Relaxed structures from a DFT study of a C dangling bond (backed by three Si, a C adatom on the hollow site) near the interface of SiO2 on the polar faces of 4H-SiC (model 4)

They can include metastable forms and reference structures, such as a clean host or a free molecule. Learned potentials proposed many of the starting structures, and made any amorphous part.

A reaction's end (C92H9O62Si118, net moment 1 μB), relaxed in HSE06:
281
Lattice="11.0972 0 0 -0.4268 11.089 0 -0.2095 -0.4619 25.8273" pbc="T T T"
C 10.218 9.21 0.564
C 1.646 0.391 0.731
C 9.739 1.122 0.732
C 6.71 1.916 0.701
C 0.762 3.328 0.727
C 8.885 4.122 0.66
C 7.176 9.96 0.677
C 3.77 2.572 0.847
C 5.923 4.712 0.82
C 2.946 5.532 0.795
C -0.039 6.28 0.778
C 8.048 7.029 0.807
C 5.071 7.735 0.843
C 2.186 8.562 0.777
C 4.181 10.663 0.762
Si 6.318 0.149 1.267
Si 8.451 2.372 1.309
Si 1.683 6.79 1.324
Si 9.773 7.519 1.325
Si 0.806 9.744 1.327
Si 8.921 10.455 1.262
Si 3.35 0.84 1.394
Si 0.352 1.607 1.361
Si 2.479 3.816 1.372
Si 10.595 4.569 1.355
Si 7.627 5.303 1.39
Si 4.647 6.003 1.377
Si 6.772 8.238 1.393
Si 5.446 3.055 1.533
Si 3.843 8.969 1.534
C 6.354 0.127 3.203
C 0.367 1.598 3.247
C 8.475 2.349 3.22
C 10.607 4.558 3.248
C 1.667 6.791 3.234
C 9.77 7.524 3.229
C 0.799 9.724 3.228
C 8.916 10.459 3.187
C 3.358 0.846 3.28
C 2.493 3.812 3.268
C 7.628 5.292 3.276
C 4.659 6.016 3.276
C 6.78 8.256 3.276
C 5.48 3.058 3.364
C 3.813 8.986 3.364
Si 9.753 1.102 3.846
Si 1.645 0.361 3.877
Si 6.785 1.831 3.891
Si 3.761 2.573 3.922
Si 0.786 3.324 3.88
Si 8.908 4.061 3.881
Si 5.928 4.796 3.92
Si 2.936 5.542 3.874
Si -0.048 6.291 3.857
Si 8.067 7.024 3.88
Si 5.089 7.741 3.922
Si 2.079 8.499 3.895
Si 10.188 9.239 3.858
Si 7.208 9.985 3.853
Si 4.233 10.727 3.903
C 9.757 1.102 5.746
C -0.051 6.283 5.749
C 10.189 9.243 5.75
C 7.207 9.985 5.75
C 1.65 0.363 5.764
C 6.786 1.837 5.777
C 3.777 2.578 5.794
C 0.791 3.319 5.764
C 8.911 4.055 5.767
C 5.928 4.797 5.79
C 2.934 5.543 5.759
C 8.062 7.019 5.766
C 5.078 7.753 5.792
C 2.076 8.502 5.774
C 4.228 10.725 5.782
Si 8.061 0.61 6.405
Si 5.076 1.355 6.413
Si 2.069 2.09 6.406
Si 10.186 2.822 6.4
Si 7.21 3.563 6.41
Si 4.211 4.309 6.399
Si 1.225 5.046 6.382
Si 9.342 5.782 6.388
Si 6.354 6.521 6.404
Si 3.36 7.266 6.398
Si 0.369 8.008 6.393
Si 8.484 8.75 6.386
Si 5.506 9.488 6.404
Si 2.512 10.228 6.399
Si 10.612 10.966 6.389
C -0.054 -0.116 8.282
C 8.06 0.612 8.3
C 5.08 1.355 8.3
C 2.074 2.095 8.294
C 10.188 2.82 8.302
C 7.213 3.566 8.304
C 4.213 4.307 8.279
C 1.227 5.042 8.266
C 9.339 5.78 8.277
C 6.342 6.519 8.279
C 3.359 7.265 8.285
C 0.37 8.009 8.286
C 8.483 8.749 8.279
C 5.506 9.489 8.298
C 2.515 10.228 8.291
Si 1.658 0.37 8.911
Si 9.758 1.097 8.94
Si 6.785 1.846 8.936
Si 3.789 2.583 8.898
Si 0.795 3.33 8.921
Si 8.922 4.06 8.93
Si 5.918 4.793 8.905
Si 2.93 5.533 8.896
Si -0.046 6.269 8.889
Si 8.045 7.013 8.876
Si 5.071 7.758 8.901
Si 2.084 8.5 8.907
Si 10.19 9.255 8.901
Si 7.214 9.981 8.928
Si 4.224 10.72 8.924
C 8.034 7.008 10.735
C 1.664 0.374 10.793
C 9.753 1.092 10.846
C 6.788 1.852 10.831
C 3.792 2.577 10.766
C 0.793 3.337 10.817
C 8.927 4.065 10.831
C 5.907 4.786 10.785
C 2.926 5.523 10.772
C -0.039 6.27 10.762
C 5.072 7.757 10.78
C 2.094 8.498 10.79
C 10.197 9.258 10.781
C 7.217 9.983 10.826
C 4.229 10.722 10.816
Si 9.755 7.506 11.293
Si 3.373 0.88 11.43
Si 0.372 1.602 11.42
Si 5.471 3.061 11.437
Si 2.523 3.787 11.419
Si 7.611 5.284 11.397
Si 4.625 6.03 11.386
Si 1.663 6.767 11.404
Si 6.783 8.252 11.405
Si 3.806 8.99 11.428
Si 0.819 9.734 11.416
Si 6.366 0.129 11.463
Si 8.492 2.348 11.486
Si 10.629 4.584 11.492
Si 8.917 10.446 11.511
C 9.722 7.494 13.085
C 3.414 1.033 13.345
C 0.361 1.602 13.275
C 2.639 3.662 13.316
C 7.564 5.264 13.274
C 4.597 6.037 13.254
C 1.691 6.746 13.288
C 6.794 8.245 13.29
C 3.841 9.01 13.325
C 0.867 9.75 13.304
C 6.376 0.14 13.361
C 8.477 2.362 13.408
C 5.308 3.013 13.353
C 10.655 4.615 13.487
C 8.923 10.411 13.525
C 3.783 2.574 13.771
Si 8.086 7.002 13.786
Si 1.682 0.415 13.894
Si 5.812 4.778 13.875
Si 2.932 5.459 13.889
Si -0.055 6.488 13.931
Si 5.115 7.717 13.886
Si 2.137 8.484 13.925
Si 10.289 9.07 13.931
Si 4.225 10.765 13.926
Si 9.788 1.103 13.996
Si 6.742 1.873 13.998
Si 0.862 3.286 13.96
Si 8.868 4.118 14.007
Si 7.142 9.938 14.043
H 3.768 2.588 14.862
C -0.229 7.859 15.276
O 8.349 6.964 15.404
H 2.208 8.479 15.404
O 1.52 0.482 15.537
O 5.652 4.915 15.501
O 2.819 5.377 15.514
O 5.346 7.518 15.511
O 10.06 1.193 15.628
O 6.919 1.934 15.629
O 0.858 3.034 15.604
O 8.608 4.359 15.63
O 4.248 10.635 15.565
O 6.76 9.859 15.668
Si 0.463 1.551 16.175
H -0.006 7.992 16.323
Si 8.423 5.748 16.476
Si 5.588 6.223 16.476
Si 5.434 10.197 16.584
Si 2.879 5.498 17.117
Si 6.698 1.845 17.224
O 7.012 6.026 17.283
O 9.741 5.758 17.403
O 4.282 6.283 17.441
O 6.214 0.353 17.538
O 1.412 6.099 17.503
O 5.498 2.864 17.566
O 4.853 9.195 17.741
O 0.548 1.473 17.763
O 3.183 4.133 17.93
O 7.979 2.009 18.215
Si -0.049 6.202 18.225
O -0.37 7.751 18.594
Si 4.46 3.436 18.655
O 10.5 10.38 19.126
Si 0.23 0.874 19.222
Si 4.567 9.612 19.295
O 3.928 -0.272 19.47
O 3.751 2.28 19.481
O 0.041 5.226 19.533
Si -0.029 8.952 19.619
O 5.395 4.309 19.672
O 1.571 8.996 19.745
O 10.093 1.756 19.807
Si 8.476 1.954 19.773
O 5.947 9.973 19.997
O 1.581 0.942 20.114
Si 3.201 0.97 20.194
O 2.24 6.456 20.217
O 4.013 8.351 20.157
O 7.913 3.365 20.381
Si 2.519 8.009 20.603
O 7.924 0.75 20.724
Si 1.071 5.449 20.743
Si 6.44 3.891 20.85
O 8.241 9.277 20.95
O 10.566 8.515 21.096
Si 7.042 10.333 21.085
O 1.782 4.152 21.404
O 5.8 2.611 21.594
O 8.58 6.761 21.745
O 3.645 1.095 21.759
Si 9.15 8.273 21.811
O 6.557 5.146 21.859
O 0.377 6.184 22.007
O 2.143 8.199 22.182
Si 4.568 2.177 22.518
O 6.525 10.059 22.602
Si 7.488 6.108 22.753
O 3.779 3.527 22.934
Si 2.426 4.368 22.895
Si 1.373 7.022 23.004
O 2.584 5.947 23.291
O 6.629 7.375 23.381
O 9.191 8.579 23.415
Si 6.235 8.94 23.743
O 5.198 1.571 23.891
O 8.224 5.173 23.898
O 4.632 9.025 23.976
O 0.978 1.425 24.135
O 7.654 2.551 24.072
O 10.119 3.264 24.113
O 1.477 3.909 24.091
O -0.012 10.059 24.095
O 2.97 -0.344 24.17
O 0.332 7.47 24.16
Si 10.381 8.68 24.521
Si 8.649 3.736 24.594
Si 1.473 0.004 24.704
Si 0.468 2.845 24.708
Si 6.268 2.285 24.877
Si 3.462 9.623 24.902
O 7.026 9.453 25.064
O 5.745 3.84 25.247
O 2.446 8.335 25.234
H 9.541 0.675 25.461
H 2.767 5.079 25.532
H -0.248 5.808 25.511
H 7.802 6.559 25.544
H 3.629 2.121 25.583
H 4.799 7.283 25.579
